Relaxed structures from a DFT study of O2 on N's site in free-standing monolayer h-BN

They can include metastable forms and reference structures, such as a clean host or a free molecule. Learned potentials proposed many of the starting structures, and made any amorphous part.

A slab (B81N80O2, charge +2, net moment 1 μB), relaxed in r2SCAN+rVV10:
163
Lattice="22.4948 0 0 -11.2474 19.4811 0 0 0 16" pbc="T T F"
B 10.001 0.001 7.147
B 12.498 -0.001 7.134
N 12.499 1.443 7.137
N 14.997 1.444 7.146
B 11.25 2.166 7.149
B 13.748 2.166 7.138
N 13.747 3.608 7.134
N 16.246 3.608 7.146
B 12.498 4.329 7.141
B 14.994 4.331 7.133
N 12.497 5.773 7.14
N 14.996 5.773 7.125
N 17.495 5.771 7.138
B 13.747 6.495 7.128
B 16.244 6.493 7.123
B 18.743 6.494 7.142
N -3.749 7.935 7.119
N -1.251 7.935 7.145
N 13.747 7.937 7.125
N 16.246 7.937 7.112
B -4.998 8.658 7.108
B -2.5 8.657 7.121
B 12.497 8.657 7.14
B 14.995 8.659 7.115
N -4.999 10.1 7.099
N -2.499 10.1 7.106
N 0 10.1 7.132
N 12.497 10.101 7.142
N 14.996 10.101 7.113
B -6.249 10.82 7.106
B -3.75 10.822 7.098
B -1.249 10.823 7.112
B 1.25 10.821 7.143
B 13.748 10.822 7.13
N -6.249 12.265 7.11
N -3.749 12.265 7.096
N -1.249 12.265 7.104
N 1.25 12.265 7.13
N 13.746 12.265 7.14
B -4.998 12.985 7.105
B -2.499 12.985 7.1
B -0.001 12.988 7.114
B 2.501 12.988 7.143
B 14.995 12.985 7.13
N -7.501 14.43 7.148
N -4.999 14.429 7.116
N -2.5 14.43 7.104
N 0 14.43 7.112
N 2.5 14.43 7.138
B -6.247 15.144 7.141
B -3.75 15.15 7.116
B -1.248 15.152 7.11
B 1.25 15.151 7.124
N -3.751 16.595 7.134
N -1.25 16.595 7.119
N 1.25 16.595 7.126
B -2.498 17.315 7.134
B 0 17.317 7.124
B 2.501 17.317 7.138
N 0.001 18.76 7.132
N 2.501 18.76 7.138
B 7.505 0.002 7.19
B 14.995 0.001 7.151
B 17.491 0.002 7.193
N 7.505 1.444 7.213
N 10.001 1.444 7.16
N 17.496 1.444 7.184
B 8.757 2.167 7.192
B 16.242 2.166 7.158
B 18.731 2.171 7.208
N 8.751 3.61 7.204
N 11.249 3.609 7.154
N 18.745 3.607 7.192
B 7.505 4.334 7.244
B 10.002 4.332 7.178
B 17.49 4.333 7.157
B 19.986 4.332 7.217
N -2.5 5.768 7.177
N -0.003 5.773 7.223
N 7.5 5.774 7.238
N 9.999 5.774 7.18
B -1.252 6.497 7.178
B 1.249 6.496 7.237
B 8.751 6.495 7.204
B 11.247 6.496 7.158
N 1.25 7.935 7.192
N 3.749 7.934 7.229
N 6.249 7.937 7.226
N 8.749 7.938 7.195
N 11.248 7.937 7.156
B -0.001 8.658 7.154
B 2.5 8.659 7.197
B 4.999 8.657 7.217
B 7.498 8.66 7.205
B 9.999 8.66 7.174
N 2.5 10.1 7.169
N 4.999 10.101 7.194
N 7.498 10.101 7.194
N 9.998 10.102 7.173
B 3.748 10.823 7.175
B 6.25 10.823 7.191
B 8.748 10.821 7.185
B 11.246 10.822 7.161
N 3.75 12.265 7.162
N 6.249 12.266 7.184
N 8.748 12.266 7.188
N 11.247 12.266 7.171
B 4.999 12.986 7.172
B 7.497 12.987 7.19
B 9.998 12.985 7.188
B 12.497 12.983 7.165
N 5 14.431 7.17
N 7.5 14.432 7.197
N 9.998 14.431 7.206
N 12.496 14.43 7.188
B 8.748 15.149 7.213
B 11.246 15.144 7.215
B 13.745 15.145 7.184
B 3.749 15.152 7.153
B 6.25 15.152 7.187
N -8.752 16.597 7.222
N -6.248 16.59 7.165
N 3.751 16.596 7.153
N 6.251 16.596 7.193
N 8.751 16.599 7.234
B -7.494 17.296 7.211
B -4.996 17.312 7.166
B 4.998 17.316 7.172
B 7.496 17.314 7.219
N -5 18.761 7.205
N -2.499 18.76 7.154
N 5 18.761 7.17
N 7.5 18.762 7.226
N 5.012 1.445 7.313
N 19.997 1.441 7.253
B 6.271 2.172 7.27
B 21.195 2.187 7.302
N -1.248 3.598 7.286
N 6.252 3.61 7.292
B 0.001 4.344 7.304
B 5.009 4.338 7.34
N 2.497 5.768 7.294
N 5 5.774 7.296
B 3.749 6.495 7.275
B 6.253 6.497 7.254
N 11.246 16.597 7.253
B 9.996 17.307 7.264
B 12.492 17.302 7.273
N -7.496 18.749 7.267
N -10.005 18.771 7.347
N 10.001 18.771 7.298
B -6.235 19.477 7.267
B 8.734 19.478 7.262
O -0.037 1.438 7.39
B 3.816 2.194 7.437
N 1.23 3.622 7.419
N 3.751 3.609 7.424
B 2.488 4.335 7.391
B -8.731 19.417 7.383
B 11.235 19.451 7.358
N 2.538 1.411 7.555
B 1.239 2.214 7.754
O 1.887 1.694 8.904

A slab (B81N80O2, charge +1), relaxed in r2SCAN+rVV10:
163
Lattice="22.4948 0 0 -11.2474 19.4811 0 0 0 16" pbc="T T F"
B -3.75 10.821 7.149
N -6.25 12.265 7.149
N -3.749 12.264 7.146
B -4.998 12.983 7.146
N -4.999 14.428 7.144
B -6.247 15.142 7.149
B -3.748 15.148 7.149
B 7.507 0.002 7.19
B 10.002 0.002 7.182
B 12.498 0.001 7.187
B 14.994 0.001 7.197
B 17.489 0.001 7.213
N 7.505 1.445 7.207
N 10.001 1.444 7.192
N 12.499 1.444 7.191
N 14.997 1.444 7.195
N 17.496 1.444 7.207
N 19.997 1.441 7.238
B 6.273 2.173 7.245
B 8.759 2.169 7.205
B 11.251 2.167 7.194
B 13.746 2.167 7.193
B 16.24 2.168 7.198
B 18.729 2.172 7.216
N 8.751 3.61 7.217
N 11.249 3.609 7.2
N 13.747 3.609 7.192
N 16.246 3.608 7.191
N 18.745 3.607 7.208
B 7.507 4.335 7.24
B 10.002 4.333 7.21
B 12.498 4.332 7.196
B 14.993 4.332 7.188
B 17.488 4.334 7.192
B 19.984 4.335 7.22
N -2.5 5.768 7.19
N -0.003 5.773 7.208
N 7.5 5.774 7.24
N 9.999 5.774 7.214
N 12.498 5.773 7.196
N 14.996 5.773 7.183
N 17.495 5.772 7.18
B -1.254 6.499 7.184
B 1.249 6.498 7.221
B 6.254 6.498 7.246
B 8.752 6.497 7.224
B 11.249 6.496 7.204
B 13.746 6.495 7.186
B 16.243 6.496 7.175
B 18.741 6.495 7.175
N -3.75 7.934 7.16
N -1.251 7.935 7.165
N 1.25 7.935 7.193
N 3.749 7.934 7.223
N 6.249 7.937 7.23
N 8.749 7.937 7.219
N 11.248 7.937 7.201
N 13.747 7.937 7.181
N 16.246 7.936 7.166
B -5.001 8.658 7.158
B -2.502 8.659 7.157
B -0.001 8.659 7.172
B 2.5 8.659 7.202
B 5 8.659 7.221
B 7.5 8.659 7.221
B 9.999 8.658 7.208
B 12.497 8.658 7.189
B 14.995 8.658 7.17
N -4.999 10.1 7.151
N -2.5 10.1 7.151
N 0 10.099 7.164
N 2.5 10.1 7.19
N 4.999 10.1 7.21
N 7.499 10.101 7.213
N 9.998 10.101 7.203
N 12.497 10.101 7.183
N 14.996 10.101 7.163
B -1.25 10.822 7.156
B 1.25 10.823 7.175
B 3.75 10.823 7.198
B 6.249 10.822 7.211
B 8.749 10.821 7.207
B 11.247 10.82 7.192
B 13.746 10.82 7.17
B 16.245 10.82 7.154
N -1.25 12.265 7.155
N 1.25 12.265 7.173
N 3.75 12.265 7.195
N 6.25 12.266 7.207
N 8.749 12.266 7.205
N 11.247 12.265 7.189
N 13.746 12.265 7.166
B -2.499 12.985 7.15
B 0 12.987 7.164
B 2.5 12.987 7.184
B 4.999 12.986 7.202
B 7.498 12.985 7.208
B 9.997 12.982 7.199
B 12.497 12.981 7.178
B 14.996 12.982 7.155
N -7.501 14.43 7.153
N -2.5 14.43 7.151
N 0 14.43 7.166
N 2.501 14.431 7.185
N 5.001 14.431 7.202
N 7.5 14.432 7.21
N 9.998 14.431 7.203
N 12.496 14.43 7.181
B 6.248 15.15 7.209
B 8.747 15.147 7.213
B 11.246 15.142 7.2
B 13.745 15.142 7.172
B -1.249 15.151 7.16
B 1.25 15.152 7.177
B 3.749 15.151 7.195
N -8.753 16.597 7.189
N -6.248 16.59 7.155
N -3.75 16.595 7.155
N -1.25 16.596 7.165
N 1.251 16.596 7.179
N 3.751 16.596 7.196
N 6.251 16.597 7.212
N 8.751 16.599 7.224
N 11.246 16.597 7.221
B -7.492 17.294 7.18
B -4.995 17.311 7.164
B -2.496 17.316 7.164
B 0.001 17.317 7.174
B 2.499 17.317 7.188
B 4.997 17.316 7.205
B 7.495 17.313 7.222
B 9.996 17.306 7.237
B 12.492 17.301 7.232
N -7.496 18.749 7.222
N -5 18.761 7.19
N -2.499 18.761 7.175
N 0.001 18.76 7.18
N 2.501 18.761 7.19
N 5.001 18.761 7.204
N 7.501 18.762 7.227
B -6.233 19.477 7.232
B 8.733 19.477 7.245
O -0.036 1.438 7.346
N 5.012 1.445 7.273
B 21.194 2.188 7.276
N -1.248 3.598 7.267
N 6.252 3.61 7.267
B 0.001 4.345 7.276
B 2.488 4.336 7.348
B 5.01 4.34 7.306
N 2.497 5.767 7.264
N 5 5.773 7.272
B 3.75 6.496 7.254
N -10.005 18.771 7.295
N 10.001 18.771 7.265
B -8.731 19.417 7.331
B 11.235 19.451 7.313
B 3.817 2.195 7.389
N 1.231 3.62 7.374
N 3.75 3.608 7.378
N 2.537 1.411 7.503
B 1.241 2.213 7.705
O 1.89 1.689 8.856

A slab (B81N80O2, net moment 1 μB), relaxed in r2SCAN+rVV10:
163
Lattice="22.4948 0 0 -11.2474 19.4811 0 0 0 16" pbc="T T F"
B 7.498 0.002 6.945
B 9.997 0.001 6.919
B 12.495 0 6.91
B 14.993 -0.001 6.908
N 9.999 1.444 6.928
N 12.497 1.443 6.917
N 14.995 1.442 6.916
N 17.493 1.44 6.923
N 19.989 1.434 6.947
B 8.75 2.166 6.948
B 11.248 2.165 6.926
B 13.746 2.165 6.92
B 16.243 2.164 6.924
B 18.737 2.163 6.946
N 11.25 3.608 6.933
N 13.749 3.607 6.927
N 16.249 3.606 6.934
B 10 4.33 6.945
B 12.499 4.33 6.932
B 14.998 4.329 6.933
N 10.001 5.774 6.947
N 12.5 5.773 6.936
N 15 5.771 6.937
B 11.25 6.495 6.94
B 13.75 6.494 6.936
B 16.25 6.492 6.943
N -3.745 7.929 6.944
N -1.247 7.929 6.946
N 8.751 7.939 6.946
N 11.251 7.938 6.939
N 13.75 7.937 6.937
N 16.25 7.935 6.939
B -4.995 8.655 6.937
B -2.496 8.653 6.937
B 0.002 8.654 6.941
B 2.501 8.656 6.946
B 5.002 8.659 6.947
B 7.501 8.659 6.943
B 10 8.66 6.939
B 12.5 8.659 6.937
B 15 8.658 6.936
N -4.997 10.099 6.929
N -2.498 10.097 6.924
N 0 10.098 6.921
N 2.5 10.1 6.923
N 5 10.102 6.927
N 7.5 10.103 6.93
N 10 10.103 6.933
N 12.499 10.103 6.935
N 14.998 10.102 6.933
B -6.247 10.823 6.929
B -3.748 10.821 6.923
B -1.249 10.82 6.917
B 1.25 10.82 6.916
B 3.749 10.821 6.919
B 6.25 10.822 6.923
B 8.75 10.824 6.928
B 11.249 10.825 6.933
B 13.749 10.825 6.934
N -6.25 12.268 6.927
N -3.75 12.265 6.916
N -1.251 12.264 6.909
N 1.249 12.264 6.906
N 3.748 12.265 6.908
N 6.249 12.266 6.914
N 8.749 12.267 6.922
N 11.249 12.269 6.932
N 13.747 12.269 6.935
B -7.499 12.992 6.934
B -5 12.989 6.921
B -2.5 12.986 6.911
B -0.001 12.985 6.905
B 2.498 12.985 6.904
B 4.998 12.985 6.908
B 7.498 12.986 6.916
B 9.998 12.989 6.927
B 12.498 12.991 6.938
N -7.502 14.437 6.94
N -5.002 14.433 6.921
N -2.502 14.43 6.908
N -0.002 14.429 6.901
N 2.498 14.429 6.9
N 4.997 14.429 6.902
N 7.497 14.43 6.911
N 9.998 14.433 6.928
N 12.496 14.436 6.947
B 3.747 15.15 6.9
B 6.246 15.149 6.905
B 8.746 15.149 6.92
B -6.251 15.157 6.934
B -3.751 15.153 6.915
B -1.252 15.151 6.904
B 1.247 15.15 6.9
B 11.247 15.156 6.945
N -6.253 16.601 6.942
N -3.752 16.596 6.919
N -1.252 16.595 6.906
N 1.248 16.594 6.9
N 3.746 16.593 6.899
N 6.245 16.592 6.902
N 8.744 16.594 6.919
B -5.001 17.32 6.938
B -2.501 17.317 6.915
B -0.002 17.316 6.905
B 2.496 17.315 6.901
B 4.995 17.314 6.901
B 7.492 17.311 6.909
B 9.992 17.31 6.942
N -2.5 18.76 6.922
N -0.001 18.759 6.909
N 2.497 18.758 6.905
N 4.995 18.757 6.904
N 7.491 18.755 6.91
N 9.987 18.758 6.945
B 6.241 19.478 6.911
B 8.734 19.473 6.931
B 4.999 0.005 7.004
O -0.067 1.404 7.002
N 5.007 1.446 7.035
N 7.502 1.445 6.959
B 21.224 2.15 7.008
B 6.254 2.168 7.005
N 6.254 3.61 7.026
N 8.752 3.609 6.957
N 18.751 3.601 6.965
B -2.489 4.314 7.006
B 7.502 4.331 6.986
B 17.499 4.326 6.95
N -2.492 5.758 6.987
N 0.004 5.764 7.016
N 2.506 5.777 7.037
N 5.004 5.775 7.026
N 7.503 5.774 6.978
N 17.5 5.768 6.953
B -3.742 6.485 6.961
B -1.242 6.485 6.979
B 1.254 6.49 7.006
B 3.755 6.496 7.006
B 6.252 6.495 6.986
B 8.751 6.495 6.956
N 1.252 7.934 6.958
N 3.753 7.938 6.96
N 6.252 7.939 6.956
B -8.752 15.162 6.956
N -8.756 16.608 6.982
N 11.244 16.603 6.96
B -10.005 17.333 7.002
B -7.502 17.327 6.975
N -7.503 18.767 7.013
N -5 18.762 6.956
B 11.224 19.47 7.006
B 2.503 0.02 7.123
N -1.235 3.58 7.064
B 0.02 4.322 7.126
B 5.003 4.331 7.079
N -10.014 18.786 7.061
B 3.763 2.166 7.166
N 3.76 3.614 7.18
B 2.507 4.34 7.167
N 2.527 1.438 7.266
N 1.259 3.633 7.269
B 1.376 2.236 7.75
O 1.147 2.091 9.101

A slab (B81N80O2, net moment 1 μB), relaxed in r2SCAN+rVV10:
163
Lattice="22.4948 0 0 -11.2474 19.4811 0 0 0 16" pbc="T T F"
O 0.224 1.352 7.028
B 1.319 2.139 7.521
N 2.54 1.435 7.736
N 1.236 3.57 7.708
B 3.777 2.162 7.811
N 3.755 3.603 7.771
B 2.494 4.308 7.774
B 5.004 4.328 7.838
B 2.51 -0.001 7.945
N 5.017 1.443 7.916
B 6.261 2.166 7.932
N 6.254 3.608 7.893
B 7.502 4.332 7.931
N 2.495 5.75 7.857
N 5 5.769 7.856
N 7.501 5.775 7.923
B 1.245 6.468 7.931
B 3.746 6.481 7.868
B 6.25 6.494 7.895
N 3.747 7.925 7.899
N 6.249 7.937 7.908
B 2.496 8.644 7.931
B 4.997 8.654 7.906
B 7.499 8.663 7.932
N 2.498 10.089 7.948
N 4.998 10.098 7.917
N 7.5 10.106 7.933
B 3.747 10.816 7.933
B 6.249 10.825 7.922
N 3.748 12.26 7.94
N 6.25 12.269 7.921
N 8.75 12.277 7.946
B 4.998 12.986 7.928
B 7.5 12.997 7.927
N 4.998 14.43 7.931
N 7.502 14.442 7.919
B 6.248 15.156 7.923
B 8.752 15.173 7.929
N 6.246 16.599 7.934
N 8.753 16.619 7.917
B 7.496 17.323 7.941
B 10.003 17.36 7.928
N 9.997 18.806 7.908
B 5.009 0 7.981
B 7.504 0 8.018
B 10 -0.001 8.037
B 12.495 -0.001 8.042
B 14.991 -0.001 8.043
B 0 0.111 8.003
N 7.507 1.443 7.985
N 10 1.443 8.026
B 8.754 2.166 7.996
B 11.248 2.167 8.039
N 8.751 3.61 7.977
N 11.248 3.611 8.036
B 0.001 4.279 8.011
B 9.999 4.333 8.003
N 0.001 5.731 8.014
N 9.999 5.777 7.996
B 8.75 6.499 7.959
B 11.248 6.5 8.027
N 1.247 7.914 7.956
N 8.749 7.942 7.958
N 11.248 7.944 8.023
B 0 8.64 8.019
B 9.998 8.666 7.988
N 0 10.086 8.021
N 9.999 10.11 7.984
N 12.497 10.11 8.048
B 1.249 10.811 7.986
B 8.749 10.832 7.954
B 11.248 10.835 8.013
N 1.249 12.256 7.992
N 11.248 12.28 8.009
B 0 12.979 8.027
B 2.499 12.981 7.968
B 9.999 13.004 7.97
B 12.496 13.004 8.045
N 0 14.423 8.031
N 2.499 14.425 7.976
N 10 14.45 7.958
N 12.495 14.45 8.05
B 1.249 15.146 8.008
B 3.748 15.149 7.959
B 11.248 15.181 8.002
N 1.249 16.59 8.018
N 3.747 16.593 7.977
N 11.248 16.627 8
B 0 17.313 8.038
B 2.497 17.314 8.008
B 4.996 17.316 7.975
N -7.488 18.764 8.011
N -4.992 18.759 8.026
N -2.496 18.758 8.042
N 0 18.757 8.041
N 2.496 18.757 8.03
N 4.992 18.759 8.02
N 7.489 18.764 8.008
B 17.486 0 8.053
B 19.985 -0.002 8.065
N 12.495 1.443 8.053
N 14.988 1.443 8.078
N 17.479 1.442 8.12
B 13.742 2.166 8.075
B 16.234 2.165 8.119
N 13.744 3.61 8.09
B 12.496 4.333 8.064
B 14.993 4.332 8.127
N 12.497 5.777 8.063
N 14.995 5.775 8.13
B -1.244 6.468 8.101
B 13.746 6.499 8.093
N -3.746 7.925 8.139
N -1.246 7.914 8.08
N 13.746 7.942 8.087
N 16.246 7.937 8.134
B -2.495 8.644 8.107
B -4.996 8.654 8.132
B 12.497 8.666 8.052
B 14.997 8.662 8.107
N -4.998 10.098 8.12
N -2.497 10.089 8.092
N 14.996 10.106 8.1
B -6.248 10.825 8.111
B -3.747 10.816 8.106
B -1.248 10.811 8.058
B 13.746 10.832 8.075
N -6.25 12.269 8.109
N -3.748 12.26 8.101
N -1.249 12.256 8.056
N 13.745 12.277 8.075
B -7.5 12.997 8.096
B -4.998 12.986 8.108
B -2.498 12.981 8.081
N -7.501 14.442 8.099
N -4.998 14.43 8.107
N -2.498 14.425 8.079
B -3.747 15.149 8.091
B -1.249 15.146 8.055
B -8.752 15.173 8.082
B -6.248 15.156 8.105
N -8.753 16.618 8.09
N -6.246 16.598 8.094
N -3.746 16.593 8.078
N -1.248 16.59 8.053
B -7.496 17.323 8.077
B -4.995 17.316 8.069
B -2.497 17.314 8.059
B -10.003 17.36 8.075
N -9.997 18.805 8.096
B 18.719 2.162 8.215
N 16.242 3.608 8.158
B 17.492 4.328 8.203
N -2.494 5.75 8.175
N 17.496 5.769 8.185
B 16.246 6.494 8.151
B 18.75 6.481 8.169
N 19.957 1.434 8.277
N -1.234 3.569 8.311
N 18.741 3.602 8.26
B 20.003 4.308 8.253
B 21.178 2.137 8.49
O -0.22 1.348 8.972

A slab (B81N80O2, charge +1), relaxed in HSE06:
163
Lattice="22.4557 0 0 -11.2278 19.4472 0 0 0 16" pbc="T T F"
B 16.214 6.484 7.145
B 18.709 6.484 7.145
N -3.743 7.92 7.124
N -1.249 7.92 7.137
N 16.217 7.922 7.132
B -4.992 8.643 7.121
B -2.497 8.644 7.123
B 0 8.644 7.148
B 14.969 8.643 7.137
N -4.991 10.082 7.111
N -2.496 10.082 7.113
N 0 10.081 7.136
N 14.97 10.083 7.128
B -3.743 10.802 7.109
B -1.248 10.803 7.122
B 13.722 10.801 7.14
B 16.217 10.802 7.116
N -6.239 12.244 7.113
N -3.743 12.243 7.107
N -1.248 12.243 7.122
N 13.722 12.244 7.139
B -4.99 12.961 7.11
B -2.495 12.963 7.115
B 0 12.964 7.137
B 14.97 12.96 7.127
N -7.488 14.406 7.135
N -4.991 14.404 7.116
N -2.496 14.405 7.121
N 0 14.405 7.142
B -6.236 15.117 7.131
B -3.742 15.123 7.123
B -1.247 15.125 7.136
N -3.744 16.567 7.14
N -1.248 16.567 7.146
B 7.493 0.002 7.195
B 9.984 0.002 7.174
B 12.476 0.001 7.175
B 14.968 0.002 7.186
B 17.459 0.001 7.207
N 7.491 1.442 7.216
N 9.983 1.442 7.185
N 12.477 1.442 7.178
N 14.971 1.442 7.182
N 17.466 1.442 7.198
N 19.963 1.439 7.246
B 8.743 2.165 7.204
B 11.231 2.164 7.183
B 13.722 2.163 7.178
B 16.212 2.164 7.183
B 18.698 2.168 7.21
N 8.735 3.603 7.215
N 11.229 3.603 7.187
N 13.723 3.603 7.174
N 16.218 3.602 7.17
N 18.713 3.6 7.192
B 7.494 4.328 7.244
B 9.985 4.325 7.2
B 12.476 4.324 7.178
B 14.967 4.325 7.166
B 17.458 4.326 7.169
B 19.95 4.326 7.207
N -2.495 5.757 7.167
N -0.003 5.762 7.202
N 7.487 5.764 7.237
N 9.982 5.764 7.201
N 12.476 5.763 7.175
N 14.97 5.763 7.156
N 17.465 5.761 7.15
B -1.251 6.487 7.164
B 1.247 6.486 7.216
B 6.242 6.486 7.246
B 8.737 6.485 7.214
B 11.229 6.484 7.185
B 13.722 6.484 7.161
N 1.247 7.92 7.178
N 3.742 7.919 7.217
N 6.238 7.923 7.222
N 8.734 7.924 7.206
N 11.228 7.924 7.18
N 13.723 7.923 7.153
B 2.496 8.644 7.189
B 4.991 8.644 7.213
B 7.487 8.644 7.21
B 9.982 8.644 7.19
B 12.475 8.643 7.163
N 2.495 10.082 7.172
N 4.99 10.082 7.198
N 7.486 10.084 7.201
N 9.98 10.084 7.185
N 12.475 10.084 7.157
B 1.248 10.804 7.152
B 3.743 10.804 7.183
B 6.238 10.803 7.199
B 8.733 10.803 7.193
B 11.228 10.802 7.17
N 1.248 12.243 7.15
N 3.743 12.244 7.18
N 6.239 12.245 7.196
N 8.733 12.245 7.192
N 11.227 12.245 7.171
B 2.495 12.964 7.167
B 4.99 12.964 7.19
B 7.485 12.963 7.198
B 9.98 12.96 7.186
B 12.475 12.959 7.159
N 2.496 14.406 7.17
N 4.992 14.406 7.193
N 7.487 14.407 7.203
N 9.981 14.406 7.197
N 12.474 14.406 7.172
B 1.248 15.125 7.159
B 3.742 15.125 7.184
B 6.237 15.123 7.202
B 8.732 15.121 7.209
B 11.226 15.116 7.199
B 13.721 15.117 7.166
N -8.738 16.569 7.201
N -6.238 16.563 7.152
N 1.248 16.567 7.165
N 3.744 16.567 7.187
N 6.24 16.568 7.208
N 8.736 16.571 7.227
N 11.227 16.569 7.233
B -7.48 17.265 7.195
B -4.987 17.282 7.162
B -2.493 17.286 7.151
B 0.001 17.287 7.159
B 2.495 17.287 7.177
B 4.988 17.286 7.198
B 7.482 17.283 7.223
N -4.992 18.729 7.202
N -2.495 18.728 7.17
N 0.001 18.728 7.168
N 2.496 18.728 7.179
N 4.992 18.729 7.196
N 7.488 18.729 7.228
N 5.002 1.442 7.311
B 6.26 2.169 7.266
B 21.159 2.183 7.291
N -1.245 3.591 7.27
N 6.24 3.604 7.284
B 0.001 4.337 7.284
B 5.001 4.332 7.326
N 2.493 5.757 7.273
N 4.991 5.762 7.28
B 3.744 6.484 7.258
B 9.978 17.276 7.25
B 12.471 17.272 7.254
N -9.987 18.739 7.336
N -7.483 18.717 7.257
N 9.984 18.739 7.286
B -6.223 19.444 7.262
B 8.718 19.444 7.256
B 11.215 19.418 7.347
O -0.036 1.435 7.384
B 3.809 2.191 7.44
N 1.228 3.614 7.399
N 3.743 3.602 7.413
B 2.484 4.328 7.372
B -8.716 19.383 7.383
N 2.532 1.408 7.585
B 1.231 2.21 7.743
O 1.878 1.697 8.893

A slab (B81N80O2, charge -1), relaxed in r2SCAN+rVV10:
163
Lattice="22.4948 0 0 -11.2474 19.4811 0 0 0 16" pbc="T T F"
O -0.294 1.283 6.91
B 21.219 2.076 7.445
N -1.222 3.548 7.645
N 18.746 3.597 7.737
B -2.47 4.283 7.719
N 19.959 1.432 7.806
B 17.505 4.318 7.792
N -2.487 5.74 7.801
N 17.499 5.765 7.782
B -3.734 6.469 7.8
B 16.252 6.49 7.817
N -3.742 7.92 7.828
N 16.248 7.936 7.82
B -4.991 8.649 7.823
B 14.999 8.663 7.85
N -4.996 10.096 7.829
N 14.996 10.108 7.843
B -6.246 10.826 7.825
N -6.249 12.271 7.814
B -7.501 13.005 7.821
B -4.997 12.988 7.826
N -7.503 14.447 7.802
N -4.996 14.43 7.815
B -8.756 15.19 7.832
B -6.249 15.161 7.798
N -8.756 16.63 7.812
N -6.244 16.6 7.798
B -7.5 17.333 7.812
B -4.997 17.319 7.845
N -10.002 18.827 7.817
B 5.003 0.003 7.926
B 7.502 0 7.935
B 18.74 2.153 7.851
N 13.746 3.61 7.937
N 16.245 3.607 7.869
B 15 4.329 7.886
N 12.497 5.779 7.947
N 14.997 5.775 7.855
B -1.237 6.451 7.907
B 13.749 6.499 7.897
N -1.244 7.908 7.938
N 13.747 7.944 7.891
B -2.49 8.636 7.886
B 12.498 8.67 7.944
N -2.495 10.085 7.905
N 12.496 10.115 7.937
B -3.744 10.813 7.863
B 13.746 10.839 7.878
N -3.746 12.259 7.862
N 13.743 12.282 7.861
B -2.497 12.979 7.914
B 12.494 13.018 7.915
N -2.496 14.423 7.908
N 12.492 14.46 7.897
B -3.747 15.15 7.857
N -3.744 16.592 7.862
B -2.497 17.313 7.918
B -10.012 17.398 7.858
N -7.485 18.767 7.873
N -4.989 18.76 7.892
N -2.494 18.757 7.936
B 2.5 0.009 7.955
B 9.999 -0.001 7.973
B 12.497 -0.001 8.026
B 0 0.237 7.998
N 5.014 1.443 8.018
N 7.506 1.443 7.985
N 10 1.443 7.984
N 12.495 1.443 7.997
N 14.99 1.444 8.009
N 17.482 1.444 7.99
B 6.252 2.163 8.041
B 8.75 2.166 8.002
B 11.248 2.166 7.987
B 13.746 2.166 7.98
B 16.244 2.163 7.957
N 8.749 3.611 8.04
N 11.247 3.612 7.985
B 0 4.243 8.011
B 9.997 4.333 8.023
B 12.498 4.333 7.955
N 0 5.717 8.02
N 9.998 5.779 8.044
B 11.248 6.501 7.999
N 11.248 7.947 8.004
B 0 8.631 8.037
N 0 10.082 8.042
B -1.247 10.806 7.974
B 11.247 10.843 8
N -1.248 12.253 7.977
N 11.247 12.287 7.994
B 0 12.976 8.041
N 0 14.421 8.036
B -1.248 15.145 7.968
B 11.247 15.205 7.992
N -1.247 16.589 7.963
N 11.247 16.642 7.993
B 0.001 17.312 8.015
N 0.001 18.756 8.003
B 14.994 0.001 8.077
B 17.493 0.004 8.094
B 19.996 0.01 8.052
N 6.25 3.607 8.124
B 7.495 4.329 8.103
N 7.499 5.774 8.145
B 1.237 6.451 8.14
B 8.746 6.498 8.104
N 1.244 7.907 8.127
N 8.749 7.944 8.119
B 9.998 8.67 8.065
N 9.999 10.115 8.068
B 1.247 10.807 8.107
B 8.749 10.839 8.127
N 1.248 12.254 8.106
N 8.751 12.283 8.138
B 10 13.018 8.075
N 10.002 14.46 8.088
B 1.249 15.145 8.092
N 1.248 16.589 8.077
B 2.498 17.314 8.114
B 10.012 17.398 8.136
N 2.495 18.758 8.078
N 4.99 18.761 8.136
N 7.486 18.769 8.149
N 2.536 1.431 8.198
B 3.756 2.152 8.155
B 4.99 4.318 8.213
N 2.488 5.739 8.232
N 4.996 5.765 8.233
B 3.735 6.469 8.231
B 6.243 6.489 8.195
N 3.743 7.92 8.215
N 6.247 7.936 8.201
B 2.49 8.635 8.173
B 4.992 8.649 8.21
B 7.496 8.663 8.165
N 2.495 10.085 8.163
N 4.997 10.096 8.205
N 7.499 10.108 8.17
B 3.744 10.813 8.19
B 6.247 10.827 8.197
N 3.747 12.259 8.193
N 6.25 12.271 8.208
B 2.497 12.979 8.155
B 4.998 12.988 8.213
B 7.502 13.006 8.189
N 2.497 14.424 8.155
N 4.997 14.431 8.227
N 7.503 14.448 8.212
B 3.748 15.151 8.193
B 6.25 15.163 8.233
B 8.757 15.191 8.169
N 3.745 16.593 8.179
N 6.245 16.602 8.237
N 8.757 16.63 8.194
B 4.998 17.321 8.191
B 7.502 17.335 8.21
N 10.004 18.826 8.179
N 3.75 3.595 8.27
B 2.471 4.281 8.299
N 1.223 3.546 8.369
B 1.277 2.074 8.56
O 0.294 1.278 9.09
